Relaxed crystal structures

Co2Be2Al (P4/mmm), relaxed in r2SCAN:
{"group": "P4/mmm", "cell": {"a": 2.701, "c": 13.061}, "sites": [["Co", "1a", 0, 0, 0], ["Be", "2h", 0.5, 0.5, 0.09], ["Be", "2g", 0, 0, 0.1831], ["Co", "2h", 0.5, 0.5, 0.2731], ["Al", "2g", 0, 0, 0.3858], ["Co", "1d", 0.5, 0.5, 0.5]]}

Co6Be7Al3 (P4/mmm), relaxed in r2SCAN:
{"group": "P4/mmm", "cell": {"a": 2.702, "c": 20.733}, "sites": [["Be", "1a", 0, 0, 0], ["Be", "2h", 0.5, 0.5, 0.0603], ["Co", "2g", 0, 0, 0.1135], ["Al", "2h", 0.5, 0.5, 0.1861], ["Co", "2g", 0, 0, 0.257], ["Be", "2h", 0.5, 0.5, 0.3142], ["Be", "2g", 0, 0, 0.3714], ["Co", "2h", 0.5, 0.5, 0.4281], ["Al", "1b", 0, 0, 0.5]]}

Co10Be11Al5 (P4/mmm), relaxed in r2SCAN:
{"group": "P4/mmm", "cell": {"a": 2.7, "c": 33.82}, "sites": [["Be", "1a", 0, 0, 0], ["Be", "2h", 0.5, 0.5, 0.0369], ["Co", "2g", 0, 0, 0.0696], ["Al", "2h", 0.5, 0.5, 0.1142], ["Co", "2g", 0, 0, 0.1576], ["Be", "2h", 0.5, 0.5, 0.1927], ["Be", "2g", 0, 0, 0.2278], ["Co", "2h", 0.5, 0.5, 0.2626], ["Al", "2g", 0, 0, 0.3068], ["Co", "2h", 0.5, 0.5, 0.3508], ["Be", "2g", 0, 0, 0.3858], ["Be", "2h", 0.5, 0.5, 0.4209], ["Co", "2g", 0, 0, 0.4559], ["Al", "1d", 0.5, 0.5, 0.5]]}

Co10Be11Al5 (P4/mmm), relaxed in PBEsol:
{"group": "P4/mmm", "cell": {"a": 2.695, "c": 33.774}, "sites": [["Be", "1a", 0, 0, 0], ["Be", "2h", 0.5, 0.5, 0.0366], ["Co", "2g", 0, 0, 0.0693], ["Al", "2h", 0.5, 0.5, 0.1141], ["Co", "2g", 0, 0, 0.158], ["Be", "2h", 0.5, 0.5, 0.1928], ["Be", "2g", 0, 0, 0.2278], ["Co", "2h", 0.5, 0.5, 0.2623], ["Al", "2g", 0, 0, 0.3068], ["Co", "2h", 0.5, 0.5, 0.3512], ["Be", "2g", 0, 0, 0.3859], ["Be", "2h", 0.5, 0.5, 0.4208], ["Co", "2g", 0, 0, 0.4556], ["Al", "1d", 0.5, 0.5, 0.5]]}
